Relaxed point defects in ScO2 (C2/m)

Each is one defect in a periodic cell, named by the atoms that it adds and removes. Nearby atoms may have rearranged, and its site needn't be the most stable one. Unless it was free, the lattice is the bulk crystal's, which may come from another functional.

One interstitial Sc atom (O64Sc33, charge +2, atomic moments summing to 1 μB), loosely relaxed in r2SCAN:
97
Lattice="5.9851 -6.7358 5.7195 5.9851 6.7358 5.7195 -7.1524 -6.7358 5.7124" pbc="T T T"
Sc 1.033 0.008 1.291
O 0.375 -1.685 2.564
O 2.323 -3.368 3.073
O -0.959 -1.681 3.136
O 2.303 0.005 3.084
Sc 1.697 -5.08 4.338
Sc 1.698 -1.655 4.339
Sc -4.918 -5.04 4.413
Sc -1.596 -3.369 4.411
Sc 1.619 1.652 4.428
Sc 4.394 3.367 4.685
O 0.498 -3.367 4.77
O 0.439 0.007 4.845
O -2.833 -5.038 4.865
O 3.732 -5.024 4.863
O 3.732 -1.715 4.863
O 3.655 1.532 4.951
O -1.599 -6.77 6.508
O 1.719 -5.117 6.488
O 1.719 -1.617 6.489
O 4.971 -6.705 6.59
O -4.885 -5.043 6.555
O -1.475 -3.368 6.597
O 4.966 -3.369 6.566
O 4.972 -0.035 6.591
O 1.666 1.699 6.574
O 4.879 3.366 6.639
Sc 0.78 -3.367 6.759
Sc -2.865 -5.142 6.924
Sc 0.468 -6.791 6.969
Sc 3.77 -5.05 7.005
Sc 7.028 -3.37 7.004
Sc 3.77 -1.689 7.006
Sc 7.018 -0.011 7.011
Sc 0.467 0.056 6.968
Sc 6.988 3.368 6.994
Sc 3.71 1.631 7.095
O -3.349 -3.369 8.221
O -0.195 -8.425 8.312
O -3.492 -6.751 8.299
O 3.099 -6.708 8.333
O 6.386 -5.02 8.311
O 2.986 -3.369 8.264
O 6.385 -1.718 8.312
O -0.168 -1.473 8.35
O 3.099 -0.029 8.335
O 6.36 1.684 8.284
O 3.078 3.367 8.344
O -0.168 -5.264 8.35
Sc -0.962 -3.369 8.635
O -1.552 -8.431 8.826
O 1.744 -6.744 8.84
O -1.575 -5.324 8.758
O 5.028 -5.021 8.835
O 5.028 -1.717 8.837
O -1.575 -1.416 8.758
O 1.744 0.004 8.841
O 8.286 -0.007 8.804
O 1.721 -10.106 8.856
O 1.624 -3.37 8.86
O 8.498 -3.369 8.947
O 5.026 1.68 8.856
Sc -2.197 -10.105 10.127
Sc 1.068 -8.437 10.132
Sc 4.375 -6.72 10.127
Sc 4.366 -3.369 10.134
Sc 7.602 -1.654 10.148
Sc 4.376 -0.017 10.128
Sc -2.208 -6.814 10.18
Sc 1.124 -5.116 10.199
Sc 1.125 -1.624 10.198
O -0.15 -10.106 10.604
O 3.151 -8.435 10.584
O -0.138 -6.761 10.62
O 3.143 -5.041 10.585
O -0.239 -3.369 10.551
O 6.45 -3.37 10.577
O 3.143 -1.696 10.584
O -0.138 0.021 10.62
O 6.425 -0.007 10.565
O 9.639 -1.536 10.671
O 4.384 -6.703 12.227
O 1.099 -8.433 12.274
O 1.088 -5.034 12.268
O 4.398 -3.369 12.252
O 1.089 -1.704 12.268
O 7.65 -1.701 12.294
Sc 3.119 -8.331 12.642
Sc 3.169 -5.031 12.722
Sc 6.44 -3.369 12.733
Sc 3.17 -1.707 12.722
Sc 9.694 -1.634 12.814
O 2.492 -6.722 14.019
O 5.789 -5.05 14.032
O 2.516 -3.368 14.007
O 4.433 -5.043 14.546
Sc 3.777 -6.662 15.899

One interstitial O atom (O65Sc32, charge -2), loosely relaxed in r2SCAN:
97
Lattice="5.9851 -6.7358 5.7195 5.9851 6.7358 5.7195 -7.1524 -6.7358 5.7124" pbc="T T T"
Sc 0.991 -0.069 1.293
O 0.384 -1.724 2.611
O 2.321 -3.37 3.116
O -0.975 -1.695 3.131
O 2.319 -0.028 3.132
Sc 1.653 -5.042 4.437
Sc 1.653 -1.697 4.435
Sc 1.671 1.673 4.415
Sc -4.824 -4.968 4.505
Sc -1.754 -3.366 4.493
O -2.755 -5.252 4.809
O 3.718 -5.055 4.873
O 0.436 -3.371 4.877
O 3.717 -1.681 4.873
O 0.469 0.004 4.88
O 3.722 1.695 4.884
O -3.868 -3.369 5.721
O -1.569 -6.768 6.568
O 4.932 -6.738 6.554
O -4.977 -5.261 6.614
O 1.691 -5.054 6.561
O -1.51 -3.368 6.581
O 4.977 -3.369 6.554
O 1.694 -1.687 6.56
O 4.934 0.008 6.554
O 1.682 1.689 6.551
O 4.968 3.366 6.558
Sc -2.9 -4.971 6.918
Sc 7.172 -3.366 6.94
Sc 0.46 -6.744 7.03
Sc 3.755 -5.038 6.999
Sc 0.478 -3.368 7.006
Sc 3.758 -1.696 6.997
Sc 0.46 -0.001 7.03
Sc 6.978 0.058 7.015
Sc 3.733 1.678 7.021
Sc 7.031 3.371 7.01
O -0.179 -8.431 8.348
O -3.479 -6.721 8.306
O 3.086 -6.709 8.301
O -0.191 -5.053 8.317
O 6.382 -5.043 8.304
O 3.087 -3.368 8.318
O -0.192 -1.686 8.318
O 6.379 -1.696 8.305
O 3.087 -0.027 8.3
O 6.369 1.721 8.328
O 3.088 3.369 8.312
O -3.452 -3.369 8.381
O 1.71 -10.105 8.77
O -1.551 -8.419 8.832
O 1.732 -6.752 8.841
O -1.563 -5.04 8.801
O 5.023 -5.016 8.826
O 1.73 -3.369 8.845
O 8.308 -3.371 8.843
O -1.564 -1.696 8.801
O 5.021 -1.722 8.826
O 1.733 0.012 8.84
O 5.01 1.694 8.849
O 8.304 0.025 8.855
Sc -2.231 -10.102 10.138
Sc -2.206 -6.727 10.115
Sc 4.407 -6.68 10.142
Sc 1.077 -5.073 10.14
Sc -2.192 -3.365 10.141
Sc 4.362 -3.366 10.147
Sc 1.073 -1.666 10.141
Sc 7.651 -1.679 10.133
Sc 4.408 -0.061 10.142
Sc 1.156 -8.507 10.229
O 3.226 -8.222 10.531
O -0.24 -10.109 10.564
O -0.172 -6.705 10.577
O 3.14 -5.03 10.595
O -0.144 -3.372 10.587
O 6.426 -3.373 10.595
O 3.136 -1.706 10.597
O 9.702 -1.695 10.604
O -0.17 -0.029 10.575
O 6.454 -0.006 10.599
O 1.009 -8.212 12.335
O 4.415 -6.703 12.288
O 1.098 -5.031 12.27
O 4.385 -3.369 12.283
O 1.106 -1.708 12.269
O 7.674 -1.692 12.269
Sc 3.083 -8.501 12.641
Sc 3.164 -5.075 12.724
Sc 6.436 -3.367 12.725
Sc 3.169 -1.662 12.726
Sc 9.725 -1.677 12.741
O 2.506 -6.749 14.028
O 2.51 -3.369 14.02
O 5.804 -5.043 14.066
O 4.432 -5.053 14.551
Sc 3.781 -6.748 15.836

One interstitial O atom (O65Sc32, charge -4), loosely relaxed in r2SCAN:
97
Lattice="5.9851 -6.7358 5.7195 5.9851 6.7358 5.7195 -7.1524 -6.7358 5.7124" pbc="T T T"
Sc 1.054 0.007 1.319
O 0.383 -1.684 2.605
O -1.002 -1.684 3.049
O 2.251 -3.397 3.159
O 2.251 0.03 3.158
Sc -4.909 -5.058 4.415
Sc 1.692 1.769 4.449
Sc 1.69 -5.131 4.452
Sc -1.574 -3.277 4.518
Sc 1.441 -1.685 4.565
O 0.488 -3.601 4.846
O 0.494 0.237 4.844
O -2.868 -5.088 4.884
O 3.73 -5.094 4.891
O 3.729 1.726 4.891
O 3.475 -1.682 5.025
O -0.6 -1.684 5.666
O -4.932 -5.045 6.549
O -1.605 -6.74 6.585
O 4.994 -6.729 6.554
O 1.724 -5.049 6.584
O -1.714 -3.552 6.634
O 4.952 -3.341 6.566
O 4.951 -0.024 6.566
O 1.722 1.681 6.582
O 4.998 3.363 6.554
O 1.674 -1.683 6.691
Sc 0.501 -6.782 7.043
Sc -2.879 -5.11 7.01
Sc 3.742 -5.042 7.027
Sc 0.359 -3.305 6.955
Sc 7.016 -3.34 6.98
Sc 0.358 -0.064 6.953
Sc 7.017 -0.025 6.979
Sc 3.742 1.68 7.025
Sc 7.041 3.359 7.038
Sc 3.693 -1.684 7.051
Sc -2.734 -8.42 7.203
O 0.17 -8.42 8.077
O -3.557 -6.673 8.325
O 3.137 -6.722 8.348
O -0.201 -5.046 8.319
O 6.361 -5.004 8.306
O -3.48 -3.358 8.288
O 3.079 -3.376 8.348
O 6.357 -1.682 8.315
O 3.08 0.012 8.346
O 6.359 1.637 8.307
O 3.137 3.355 8.349
O -0.178 -1.685 8.378
O 5.007 -5.042 8.848
O 1.711 -3.363 8.841
O 8.3 -3.339 8.818
O -1.558 -1.684 8.828
O 1.712 -0.003 8.839
O 8.3 -0.028 8.818
O 5.005 1.676 8.848
O 1.779 -10.204 8.854
O 1.78 -6.637 8.855
O -1.56 -5.085 8.854
O 5.007 -1.682 8.86
O -1.9 -8.418 9.084
Sc 0.959 -8.42 9.978
Sc -2.278 -10.03 10.137
Sc -2.279 -6.806 10.136
Sc 1.075 -5.045 10.134
Sc -2.183 -3.386 10.119
Sc 7.692 -1.682 10.11
Sc 4.413 -6.823 10.235
Sc 4.357 -3.368 10.179
Sc 1.12 -1.682 10.181
Sc 4.356 0.001 10.181
O 2.992 -8.417 10.546
O 9.803 -1.684 10.538
O -0.165 -10.127 10.582
O -0.165 -6.713 10.581
O 3.116 -5.016 10.603
O -0.133 -3.344 10.611
O 6.418 -3.318 10.605
O 3.153 -1.683 10.618
O -0.134 -0.021 10.611
O 6.418 -0.046 10.606
O 7.864 -1.684 12.123
O 1.073 -8.419 12.27
O 1.057 -5.059 12.268
O 4.38 -3.364 12.304
O 1.121 -1.684 12.318
O 4.269 -6.559 12.352
Sc 3.235 -8.425 12.633
Sc 3.109 -4.996 12.729
Sc 9.777 -1.685 12.687
Sc 6.486 -3.321 12.761
O 2.505 -6.747 14.007
O 5.783 -5.059 14.039
O 2.429 -3.43 14.046
O 4.424 -5.018 14.574
Sc 3.801 -6.719 15.838

One interstitial O atom (O65Sc32, charge -1, atomic moments summing to 0.9 μB), relaxed in r2SCAN:
97
Lattice="5.9851 -6.7358 5.7195 5.9851 6.7358 5.7195 -7.1524 -6.7358 5.7124" pbc="T T T"
Sc 0.996 -0.069 1.294
O 0.396 -1.724 2.605
O 2.321 -3.372 3.118
O -0.962 -1.68 3.12
O 2.321 -0.021 3.136
Sc 1.658 -5.055 4.424
Sc 1.668 -1.689 4.433
Sc 1.675 1.676 4.422
Sc -4.903 -4.995 4.486
Sc -1.647 -3.326 4.456
O -2.805 -5.116 4.848
O 3.712 -5.059 4.87
O 0.452 -3.367 4.869
O 3.725 -1.677 4.882
O 0.472 0.003 4.884
O 3.73 1.687 4.885
O -3.865 -3.369 5.713
O -1.602 -6.724 6.558
O 4.934 -6.739 6.551
O -4.982 -5.245 6.615
O 1.681 -5.061 6.553
O -1.503 -3.363 6.567
O 4.956 -3.372 6.566
O 1.696 -1.679 6.565
O 4.957 0.009 6.561
O 1.688 1.691 6.555
O 4.97 3.372 6.563
Sc 0.45 -6.74 7.017
Sc -2.89 -4.986 6.98
Sc 3.738 -5.048 7.002
Sc 0.49 -3.368 7.015
Sc 7.054 -3.411 6.979
Sc 3.75 -1.683 7.011
Sc 0.465 0.007 7.029
Sc 7.007 0.01 7.007
Sc 3.742 1.689 7.018
Sc 7.034 3.354 7.008
O -0.188 -8.427 8.329
O -3.476 -6.723 8.317
O 3.086 -6.716 8.299
O -0.19 -5.058 8.321
O 6.369 -5.058 8.314
O 3.086 -3.366 8.316
O -0.186 -1.684 8.318
O 6.374 -1.703 8.305
O 3.089 0.002 8.321
O 6.372 1.687 8.319
O 3.093 3.373 8.324
O -3.459 -3.363 8.368
O 1.714 -10.111 8.779
O -1.555 -8.416 8.826
O 1.731 -6.751 8.83
O -1.557 -5.047 8.818
O 5.011 -5.014 8.829
O 8.3 -3.375 8.83
O -1.556 -1.698 8.808
O 5.02 -1.69 8.835
O 8.303 -0.004 8.833
O 5.017 1.701 8.849
O 1.732 -3.37 8.851
O 1.732 0.023 8.857
Sc -2.235 -10.104 10.132
Sc -2.196 -6.735 10.13
Sc 4.41 -6.67 10.14
Sc 1.079 -5.073 10.142
Sc -2.195 -3.368 10.148
Sc 4.358 -3.355 10.146
Sc 1.074 -1.677 10.143
Sc 7.649 -1.691 10.137
Sc 4.385 -0.014 10.147
Sc 1.145 -8.487 10.167
O 3.237 -8.229 10.531
O -0.242 -10.112 10.58
O -0.143 -6.749 10.59
O 3.138 -5.028 10.599
O -0.142 -3.381 10.592
O 6.422 -3.375 10.591
O 3.142 -1.676 10.594
O 9.703 -1.693 10.6
O -0.174 -0.032 10.575
O 6.435 -0.01 10.593
O 1.06 -8.358 12.299
O 4.414 -6.704 12.291
O 1.097 -5.062 12.273
O 4.382 -3.358 12.274
O 1.103 -1.709 12.268
O 7.663 -1.689 12.269
Sc 3.159 -8.479 12.66
Sc 3.165 -5.061 12.724
Sc 6.435 -3.368 12.719
Sc 3.162 -1.665 12.725
Sc 9.718 -1.678 12.732
O 2.507 -6.761 14.01
O 2.508 -3.368 14.016
O 5.795 -5.04 14.059
O 4.426 -5.054 14.549
Sc 3.775 -6.745 15.837

One interstitial O atom (O65Sc32, charge -3, atomic moments summing to 0.9 μB), loosely relaxed in r2SCAN:
97
Lattice="5.9851 -6.7358 5.7195 5.9851 6.7358 5.7195 -7.1524 -6.7358 5.7124" pbc="T T T"
Sc 1.04 0.007 1.315
O 0.379 -1.684 2.604
O 2.266 -3.384 3.15
O -1.002 -1.683 3.054
O 2.267 0.017 3.149
Sc -4.91 -5.06 4.411
Sc 1.697 -5.124 4.442
Sc 1.697 1.757 4.441
Sc -1.565 -3.282 4.513
Sc 1.472 -1.681 4.534
O 0.5 -3.594 4.836
O 0.498 0.228 4.835
O -2.873 -5.083 4.878
O 3.74 -5.073 4.891
O 3.739 1.709 4.891
O 3.579 -1.683 4.954
O -0.577 -1.683 5.679
O -1.612 -6.738 6.573
O 4.978 -6.733 6.558
O 1.711 -5.07 6.583
O -4.928 -5.05 6.554
O -1.709 -3.547 6.627
O 4.956 -3.35 6.562
O 1.721 -1.682 6.641
O 4.957 -0.014 6.562
O 1.712 1.704 6.583
O 4.978 3.367 6.557
Sc 0.367 -3.292 6.943
Sc 0.367 -0.074 6.944
Sc 0.468 -6.75 7.034
Sc -2.881 -5.105 7.014
Sc 3.737 -5.049 7.035
Sc 7.02 -3.349 6.995
Sc 3.722 -1.681 7.034
Sc 7.022 -0.019 6.995
Sc 3.738 1.684 7.035
Sc 7.025 3.359 7.035
O 0.028 -8.42 8.16
O -3.535 -6.717 8.33
O -0.203 -5.039 8.316
O 6.361 -5.011 8.309
O -3.481 -3.354 8.301
O 3.082 -3.37 8.338
O 6.361 -1.684 8.325
O 3.082 0.005 8.339
O 6.361 1.643 8.31
O 3.122 -6.73 8.353
O -0.178 -1.684 8.384
O 3.123 3.363 8.354
O 1.758 -10.157 8.846
O 1.758 -6.684 8.845
O 5.007 -5.049 8.849
O 1.712 -3.359 8.826
O 8.299 -3.331 8.828
O -1.557 -1.683 8.835
O 1.712 -0.009 8.827
O 8.299 -0.037 8.829
O 5.007 1.682 8.849
O -1.559 -5.079 8.855
O 5.006 -1.683 8.856
O -1.775 -8.419 8.995
Sc -2.246 -10.058 10.142
Sc 1.002 -8.419 10.059
Sc -2.249 -6.779 10.142
Sc 1.075 -5.046 10.13
Sc -2.19 -3.378 10.131
Sc 7.666 -1.683 10.141
Sc 4.418 -6.821 10.232
Sc 4.355 -3.376 10.166
Sc 1.105 -1.683 10.169
Sc 4.354 0.009 10.167
O -0.159 -10.122 10.59
O 3.016 -8.42 10.564
O -0.161 -6.718 10.59
O 3.112 -5.019 10.596
O -0.139 -3.351 10.61
O 6.419 -3.33 10.614
O 3.147 -1.684 10.62
O 9.752 -1.684 10.575
O -0.141 -0.018 10.61
O 6.418 -0.036 10.615
O 7.772 -1.685 12.214
O 1.081 -8.421 12.266
O 4.277 -6.556 12.346
O 1.058 -5.054 12.273
O 4.372 -3.366 12.292
O 1.11 -1.685 12.304
Sc 3.246 -8.419 12.651
Sc 3.105 -5 12.734
Sc 9.747 -1.682 12.715
Sc 6.453 -3.354 12.753
Sc 3.207 -1.684 12.832
O 2.505 -6.75 14.021
O 5.783 -5.064 14.037
O 2.45 -3.387 14.049
O 4.426 -5.024 14.575
Sc 3.793 -6.723 15.851

Sc in place of one O atom (O63Sc33, charge +1), loosely relaxed in r2SCAN:
96
Lattice="5.9851 -6.7358 5.7195 5.9851 6.7358 5.7195 -7.1524 -6.7358 5.7124" pbc="T T T"
O 0.538 -1.763 2.609
O 2.357 -3.404 3.141
O -0.876 -1.818 3.073
Sc -4.789 -5.027 4.293
Sc 1.692 -5.083 4.421
Sc -1.596 -3.392 4.443
Sc 1.735 1.818 4.436
Sc 1.729 -1.814 4.508
O 0.696 -0.021 4.737
O -2.706 -5.091 4.804
O 3.761 -5.072 4.917
O 0.474 -3.403 4.895
O 3.747 -1.713 4.891
O 3.736 1.665 4.851
O -4.585 -4.841 6.317
O -1.474 -6.759 6.521
O 4.967 -0.011 6.523
O 4.966 3.339 6.531
O 1.689 -5.052 6.573
O 5.01 -3.413 6.618
O -1.564 -3.346 6.57
O 1.692 -1.695 6.563
O 1.694 1.698 6.558
O 4.994 -6.711 6.675
Sc -5.29 -6.646 6.885
Sc 0.467 0.015 6.929
Sc 0.513 -6.757 7
Sc -2.674 -5.094 7.011
Sc 3.69 -4.988 7.036
Sc 0.464 -3.362 7.016
Sc 7.109 -3.443 7.036
Sc 3.783 -1.683 7.029
Sc 7.007 -0.035 7.023
Sc 3.774 1.659 7.009
Sc 7.032 3.336 6.999
O -3.63 -6.755 8.106
O 3.075 -6.837 8.209
O 7.047 -5.293 8.176
O -0.168 -8.423 8.317
O -0.189 -5.072 8.283
O -3.411 -3.351 8.323
O 3.056 -3.313 8.309
O 6.398 -1.726 8.316
O -0.182 -1.626 8.279
O 3.125 -0.012 8.269
O 6.391 1.677 8.315
O 3.117 3.375 8.309
Sc 5.684 -6.565 8.608
O 1.753 -10.074 8.798
O -1.524 -8.434 8.848
O 1.696 -3.36 8.811
O 5.043 -1.71 8.841
O -1.522 -1.617 8.844
O 1.762 -0.01 8.759
O 8.326 -0.003 8.847
O 5.039 1.688 8.838
O -1.525 -5.069 8.868
O 8.385 -3.262 8.87
O 1.814 -6.736 8.968
O 4.637 -5.106 9.187
Sc -2.246 -6.761 10.071
Sc -2.203 -3.344 10.125
Sc 1.136 -1.694 10.084
Sc 7.678 -1.651 10.136
Sc 4.433 -0.011 10.117
Sc -2.16 -10.131 10.181
Sc 1.021 -8.482 10.175
Sc 0.889 -4.997 10.175
Sc 4.342 -3.351 10.174
Sc 3.596 -6.525 10.304
O -0.143 -10.136 10.591
O 3.085 -8.495 10.625
O -0.164 -6.77 10.579
O -0.185 -3.324 10.568
O 6.448 -3.346 10.575
O 3.172 -1.627 10.579
O 9.766 -1.637 10.613
O 0.008 0.029 10.628
O 6.488 0.001 10.587
O 2.817 -4.803 10.811
O 4.336 -6.654 12.196
O 1.21 -1.861 12.204
O 1.1 -8.432 12.295
O 0.981 -5.089 12.34
O 4.411 -3.377 12.295
O 7.68 -1.711 12.258
Sc 6.441 -3.371 12.711
Sc 9.718 -1.758 12.672
Sc 3.234 -1.657 12.747
Sc 3.166 -8.434 12.763
Sc 3.087 -4.987 12.861
O 5.806 -5.075 14.005
O 2.539 -6.735 14.071
O 2.554 -3.346 14.098
O 4.473 -5.079 14.583
Sc 3.88 -6.717 15.935

Sc in place of one O atom (O63Sc33, charge +5), loosely relaxed in r2SCAN:
96
Lattice="5.9851 -6.7358 5.7195 5.9851 6.7358 5.7195 -7.1524 -6.7358 5.7124" pbc="T T T"
Sc 1.063 -0.001 1.324
O 2.374 -3.568 3.045
O 0.38 -1.336 3.051
O 2.325 -0.002 3.285
O -0.996 -1.47 3.508
Sc 1.992 -2.01 4.297
Sc 1.995 2.012 4.295
Sc 1.669 -5.142 4.423
Sc -1.597 -3.4 4.414
Sc -4.846 -5.052 4.506
O 0.515 -3.461 4.783
Sc 0.147 0.004 4.787
O 3.76 -5.064 4.891
O -2.823 -5.047 4.913
O 3.848 -1.805 4.993
O 3.848 1.801 4.991
O 1.14 -1.313 6.073
O 1.146 1.319 6.077
O 1.678 -5.02 6.536
O -1.583 -3.33 6.506
O 5.032 -0.002 6.549
O -1.619 -6.738 6.588
O 5.006 -6.739 6.616
O -4.9 -5.063 6.673
O 5.062 -3.461 6.658
O 5.06 3.458 6.658
Sc 0.446 -3.341 6.895
Sc 0.447 -6.735 6.982
Sc -2.783 -5.06 7.03
Sc 3.727 -5.035 6.959
Sc 7.078 -3.327 7.014
Sc 7.091 0.002 6.989
Sc 7.078 3.324 7.016
Sc 3.948 -1.691 7.077
Sc 3.947 1.685 7.075
Sc 0.253 -0.003 7.544
O 2.97 -6.737 8.038
O -0.206 -8.47 8.23
O -0.206 -5.002 8.231
O 3.113 -3.329 8.236
O 3.073 -0.002 8.22
O 3.113 3.325 8.235
O -3.417 -3.335 8.293
O 6.385 -1.645 8.311
O 6.385 1.645 8.314
O -3.468 -6.738 8.447
O -0.134 -1.84 8.414
O 1.737 -10.245 8.701
O 1.737 -3.227 8.7
O -1.524 -1.575 8.746
O 1.717 -6.735 8.819
O 6.365 -5.4 8.768
O 8.36 -3.169 8.762
O 8.368 0 8.778
O -1.525 -8.47 8.853
O -1.525 -5.006 8.852
O 5.05 -1.651 8.876
O 1.799 0 8.92
O 5.049 1.65 8.874
O 4.988 -5.267 9.224
Sc 3.491 -6.737 9.974
Sc -2.126 -10.201 10.143
Sc 0.936 -8.519 10.068
Sc 0.936 -4.95 10.069
Sc -2.126 -3.276 10.142
Sc 4.385 -3.336 10.132
Sc 7.651 -1.592 10.14
Sc -2.133 -6.738 10.151
Sc 1.139 -1.684 10.227
Sc 4.352 0 10.167
O -0.11 -6.735 10.526
O 6.499 -3.276 10.5
O -0.126 -10.173 10.628
O 2.942 -8.572 10.557
O 2.943 -4.902 10.557
O -0.127 -3.299 10.63
O 3.162 -1.688 10.633
O 9.744 -1.677 10.61
O -0.103 -0.001 10.58
O 6.407 0.001 10.612
O 4.523 -6.733 11.895
O 1.07 -8.423 12.239
O 1.072 -5.048 12.239
O 4.404 -3.409 12.224
O 7.661 -1.716 12.254
O 1.085 -1.674 12.393
Sc 6.432 -3.396 12.615
Sc 3.13 -8.458 12.675
Sc 3.131 -5.013 12.677
Sc 3.201 -1.683 12.749
Sc 9.709 -1.705 12.679
O 2.577 -6.737 13.98
O 2.568 -3.401 14.016
O 5.85 -4.901 14.131
O 4.46 -5.159 14.469
Sc 3.796 -6.738 15.9

Sc in place of one O atom (O63Sc33, charge -1), loosely relaxed in r2SCAN:
96
Lattice="5.9851 -6.7358 5.7195 5.9851 6.7358 5.7195 -7.1524 -6.7358 5.7124" pbc="T T T"
O 1.092 -1.431 2.447
Sc -0.222 0 2.852
O 2.409 -3.475 3.152
O -1.378 -1.52 3.346
Sc -4.783 -5.052 4.329
Sc 1.69 -5.065 4.405
Sc -1.637 -3.278 4.382
Sc 1.738 -1.797 4.4
Sc 1.74 1.799 4.401
O -2.695 -5.097 4.787
O 0.454 -3.343 4.81
O 0.747 0.001 4.754
O 3.761 -5.096 4.913
O 3.761 -1.703 4.862
O 3.761 1.699 4.861
O -4.54 -4.817 6.34
O -1.408 -6.737 6.49
O 1.652 -4.969 6.512
O -1.561 -3.291 6.53
O 1.699 -1.684 6.543
O 4.947 -0.001 6.527
O 1.7 1.685 6.543
O 4.983 -3.414 6.61
O 4.983 3.412 6.61
O 4.877 -6.736 6.678
Sc 0.454 0 6.881
Sc -5.145 -6.735 6.96
Sc 0.572 -6.735 6.992
Sc -2.621 -5.056 6.974
Sc 0.456 -3.316 6.967
Sc 3.776 -1.68 7.005
Sc 6.981 0 7.032
Sc 3.777 1.676 7.005
Sc 3.688 -4.999 7.063
Sc 7.09 -3.496 7.063
Sc 7.09 3.497 7.063
O -3.47 -6.734 8.095
O 2.768 -6.736 8.07
O 7.076 -5.303 8.165
O -0.182 -8.459 8.27
O -0.181 -5.012 8.271
O -3.394 -3.343 8.346
O 3.05 -3.305 8.289
O 6.393 -1.732 8.295
O -0.182 -1.609 8.282
O 3.134 -0.001 8.25
O 6.393 1.732 8.294
O 3.051 3.305 8.288
O 1.772 -0.001 8.744
O 1.693 -10.114 8.793
O 1.692 -3.357 8.793
O 5.042 -1.73 8.832
O -1.527 -1.605 8.838
O 8.313 0 8.844
O 5.042 1.729 8.832
O -1.514 -8.464 8.869
O -1.513 -5.009 8.87
O 8.395 -3.26 8.872
O 1.655 -6.736 9.031
O 4.607 -5.217 9.066
Sc -2.254 -6.739 10.04
Sc 4.35 -3.46 10.1
Sc 1.202 -1.683 10.05
Sc 7.677 -1.669 10.125
Sc 4.468 -0.001 10.089
Sc -2.192 -10.169 10.17
Sc 0.887 -8.51 10.207
Sc 3.549 -6.736 10.158
Sc 0.886 -4.961 10.206
Sc -2.192 -3.305 10.17
O 6.44 -3.391 10.53
O 3.291 -1.641 10.507
O -0.184 -10.209 10.602
O -0.209 -6.736 10.596
O -0.184 -3.261 10.603
O 9.746 -1.641 10.633
O 6.526 0 10.568
O 2.836 -8.582 10.74
O 2.836 -4.89 10.739
O 0.03 0.001 10.692
O 4.308 -6.735 12.114
O 1.444 -1.917 12.059
O 4.425 -3.445 12.248
O 7.638 -1.764 12.233
O 0.982 -8.429 12.34
O 0.981 -5.042 12.339
Sc 6.443 -3.419 12.687
Sc 3.361 -1.679 12.694
Sc 3.092 -8.435 12.775
Sc 3.091 -5.037 12.774
Sc 9.674 -1.738 12.783
O 5.802 -5.126 14
O 2.523 -6.736 14.06
O 2.591 -3.393 14.066
O 4.458 -5.131 14.557
Sc 3.877 -6.736 15.971

Sc in place of one O atom (O63Sc33, charge -3), loosely relaxed in r2SCAN:
96
Lattice="5.9851 -6.7358 5.7195 5.9851 6.7358 5.7195 -7.1524 -6.7358 5.7124" pbc="T T T"
O 1.042 -1.48 2.5
Sc -0.247 -0.001 2.868
O 2.409 -3.484 3.172
O -1.531 -1.445 3.282
Sc -4.762 -5.029 4.315
Sc 1.703 -5.063 4.436
Sc -1.669 -3.262 4.388
Sc 1.73 -1.794 4.4
Sc 1.73 1.794 4.4
O -2.697 -5.091 4.796
O 0.396 -3.278 4.787
O 0.722 0 4.759
O 3.809 -5.08 4.896
O 3.752 -1.7 4.87
O 3.751 1.7 4.869
O -4.593 -4.857 6.337
O -1.415 -6.736 6.502
O 1.633 -4.783 6.476
O 1.69 -1.661 6.55
O 1.691 1.661 6.55
O 5.348 -6.737 6.587
O -1.586 -3.322 6.556
O 5.028 -3.349 6.599
O 4.897 0 6.584
O 5.028 3.35 6.6
Sc -5.324 -6.738 6.89
Sc 0.447 0.001 6.885
Sc -2.652 -5.11 6.977
Sc 3.689 -4.996 7.024
Sc 0.417 -3.288 6.97
Sc 3.765 -1.672 7.018
Sc 3.766 1.673 7.018
Sc 0.85 -6.734 7.134
O 2.856 -6.735 7.108
Sc 7.095 -3.478 7.058
Sc 6.944 0.001 7.074
Sc 7.094 3.478 7.059
O -3.567 -6.735 8.072
O 7.026 -5.255 8.217
O -0.159 -8.45 8.294
O -0.158 -5.021 8.294
O 3.063 -3.284 8.281
O 6.399 -1.729 8.336
O -0.179 -1.607 8.276
O 3.147 0 8.264
O 6.399 1.729 8.336
O 3.062 3.285 8.281
O -3.397 -3.366 8.359
O 1.785 -0.001 8.749
O 1.703 -10.096 8.784
O 1.703 -3.376 8.784
O -1.511 -8.428 8.851
O -1.51 -5.043 8.851
O 8.394 -3.252 8.891
O 5.045 -1.723 8.868
O -1.512 -1.617 8.856
O 8.324 -0.001 8.884
O 5.045 1.723 8.868
O 4.455 -5.292 8.998
O 1.696 -6.736 9.289
Sc 1.224 -1.707 10.035
Sc -2.291 -6.735 10.056
Sc 4.318 -3.476 10.108
Sc 4.501 0.001 10.15
Sc -2.159 -10.143 10.176
Sc 0.903 -8.412 10.214
Sc 3.47 -6.734 10.158
Sc 0.905 -5.061 10.214
Sc -2.159 -3.331 10.177
Sc 7.688 -1.672 10.157
O 6.382 -3.458 10.506
O 3.29 -1.645 10.516
O -0.162 -10.183 10.591
O -0.161 -3.289 10.591
O 9.794 -1.656 10.616
O 0.115 -0.001 10.568
O 6.576 0 10.633
O -0.358 -6.736 10.7
O 2.848 -8.645 10.802
O 2.849 -4.825 10.803
O 4.286 -6.736 12.147
O 1.392 -1.881 12.056
O 7.618 -1.952 12.196
O 4.4 -3.411 12.276
O 0.98 -8.397 12.366
O 0.981 -5.075 12.367
Sc 6.402 -3.448 12.691
Sc 9.675 -1.74 12.745
Sc 3.333 -1.624 12.697
Sc 3.088 -8.444 12.806
Sc 3.089 -5.028 12.806
O 5.806 -5.13 13.995
O 2.525 -6.736 14.073
O 2.588 -3.369 14.079
O 4.473 -5.12 14.575
Sc 3.932 -6.736 15.984
